Relaxed surfaces of AsSbSe3 (P31)

Miller indices refer to the conventional cell with roughly a = 6.6 Å, c = 11.1 Å. A slab's termination, or an adsorbate's site, needn't be the most stable one. Unless it was free, the lattice is the bulk crystal's, which may come from another functional.

A (0001) slab (3 As, 3 Sb and 9 Se atoms), relaxed in r2SCAN+rVV10 with the first 5 atoms held:
15
Lattice="6.635 0 0 -3.3175 5.7461 0 0 0 23.2237" pbc="T T F"
Se 2.31 5.073 10.866
Se 2.252 1.344 11.043
Se -1.167 3.194 11.037
As 3.316 3.251 12.144
Sb 0.069 5.116 12.357
Se -0.187 1.226 6.778
Se 3.28 2.846 6.945
Se 0.123 5.008 6.969
As 4.461 1.105 8.122
Sb 1.052 2.956 8.249
Se 0.9 2.778 14.932
Se -2.268 5.011 15.139
Se 4.178 1.182 15.19
As 2.031 1.144 16.301
Sb -1.182 3.062 16.453

A (10-11) slab (6 As, 6 Sb and 18 Se atoms), relaxed in r2SCAN+rVV10 with the first 12 atoms held:
30
Lattice="6.635 0 0 3.3175 12.5691 0 0 0 24.4908" pbc="T T F"
Se 4.404 0.346 10.424
Se 3.238 4.458 10.576
Se 8.785 8.832 10.592
As 6.634 9.842 11.047
As 7.792 5.613 11.125
Se 5.569 7.991 12.24
Se 6.667 3.789 12.25
Se 4.452 12.12 12.345
Sb 5.488 0.776 12.851
Se 2.31 6.912 13.953
Se 7.663 11.275 14.002
Se 3.355 2.864 14.063
Se 3.798 6.317 7.141
Se 4.098 2.138 7.217
Se 9.451 11.984 7.411
Sb 2.658 4.155 8.025
As 5.802 1.436 8.71
Se 5.558 9.466 8.812
Se 6.626 5.448 9.022
Sb 4.549 6.939 9.539
Sb 3.436 10.967 9.743
As 5.416 12.079 14.637
Sb 7.703 4.187 14.658
Sb 6.532 8.523 14.688
Se 4.48 10.069 15.497
Se 5.63 6.305 15.682
Se 6.356 2.157 15.94
As 3.334 6.813 16.119
As 4.016 2.541 16.299
Se 3.053 4.643 17.212

A (10-13) slab (12 As, 12 Sb and 36 Se atoms), relaxed in r2SCAN+rVV10 with the first 25 atoms held:
60
Lattice="6.635 0 0 3.3175 20.5457 0 0 0 26.8816" pbc="T T F"
Se 8.785 13.618 11.432
Se 3.355 6.714 11.475
Sb 3.387 15.948 11.494
Se 7.77 20.419 11.462
As 6.634 14.268 12.33
Se 6.556 5.011 12.369
Se 5.569 12.068 12.444
Sb 2.17 0.684 12.511
Se 4.346 18.862 12.479
Sb 7.713 7.432 12.576
Se 7.721 17.244 13.318
As 4.475 5.739 13.419
Se 2.31 10.28 13.393
As 8.796 19.435 13.42
Se 3.35 3.597 13.489
Se 6.673 1.893 14.601
Se 5.468 8.797 14.558
Sb 6.704 11.127 14.621
Se 4.452 15.598 14.589
Se 3.238 0.19 15.495
As 3.316 9.447 15.456
Se 2.252 7.247 15.57
Se 7.663 14.041 15.606
Sb 8.805 16.409 15.637
Sb 4.396 2.611 15.702
Se 8.981 19.946 7.486
Se 5.596 18.366 8.384
Se 1.168 4.718 8.52
Se 6.817 11.451 8.559
Sb 3.51 0.016 8.716
Se 9.071 16.835 9.248
Se 4.41 3.183 9.349
As 3.472 18.99 9.412
Se 3.431 9.873 9.499
Sb 4.651 12.133 9.747
Sb 5.658 5.399 9.764
Se 1.077 1.608 10.286
Se 5.681 15.195 10.343
As 2.279 3.731 10.421
Se 6.817 8.437 10.364
As 7.976 10.561 10.496
Se 5.669 5.311 16.176
As 1.07 0.939 16.559
Se 4.446 12.5 16.564
Se 3.154 19.316 16.556
As 5.561 14.717 16.657
Se 7.835 10.826 17.435
Se 6.51 17.586 17.486
Se 2.176 3.859 17.669
Sb 3.342 6.214 17.747
Se 5.683 2.146 18.341
As 6.493 4.341 18.268
Se 4.411 9.096 18.417
Sb 5.624 11.524 18.64
Se 3.124 15.916 18.593
Sb 4.273 18.264 18.646
Se 1.27 7.36 19.251
As 2.215 9.475 19.35
Se 6.591 14.309 19.514
As 7.483 16.43 19.472

A (10-12) slab (9 As, 9 Sb and 27 Se atoms), relaxed in r2SCAN+rVV10 with the first 17 atoms held:
45
Lattice="6.635 0 0 0 16.0323 0 0 0 26.2059" pbc="T T F"
Se 5.569 4.687 11.053
Se 3.355 15.278 11.147
Sb 1.078 0.166 12.086
Se 2.31 3.118 12.332
Se 6.556 13.782 12.356
Se 4.452 8.567 12.468
As 4.475 14.702 13.244
Sb 2.17 9.567 13.338
Sb 0.069 4.189 13.372
Se 3.35 12.615 13.73
Se 5.468 1.89 13.765
Se 1.028 7.238 13.769
As 3.316 2.703 14.519
As 5.479 7.983 14.581
Se 4.404 5.815 14.908
Se 2.252 0.568 15.059
Se 0.038 11.16 15.153
Se 0.258 3.451 7.395
Sb 4.709 4.326 8.401
Se 3.503 2.051 8.615
Se 1.184 12.829 8.632
Se 5.667 7.537 8.656
As 1.396 2.876 9.467
Se 0.241 0.762 9.694
Se 4.406 11.445 9.691
Sb 5.674 13.703 9.733
Sb 3.463 8.403 9.844
Se 2.238 6.104 9.989
As 0.068 6.914 10.722
As 2.28 12.16 10.684
Se 1.046 10.049 10.915
Se 5.553 14.665 16.099
Se 1.181 4.432 16.158
Se 3.134 9.403 16.211
Sb 4.432 12.089 16.278
As 1.009 10.107 17.083
Sb 5.588 5.341 17.19
Se 6.234 8.123 17.178
Se 4.338 2.86 17.423
Sb 3.227 15.998 17.458
Se 2.079 13.683 17.808
As 2.189 3.455 18.293
As 6.419 14.241 18.364
Se 1.17 1.379 18.617
Se 5.62 12.108 18.839
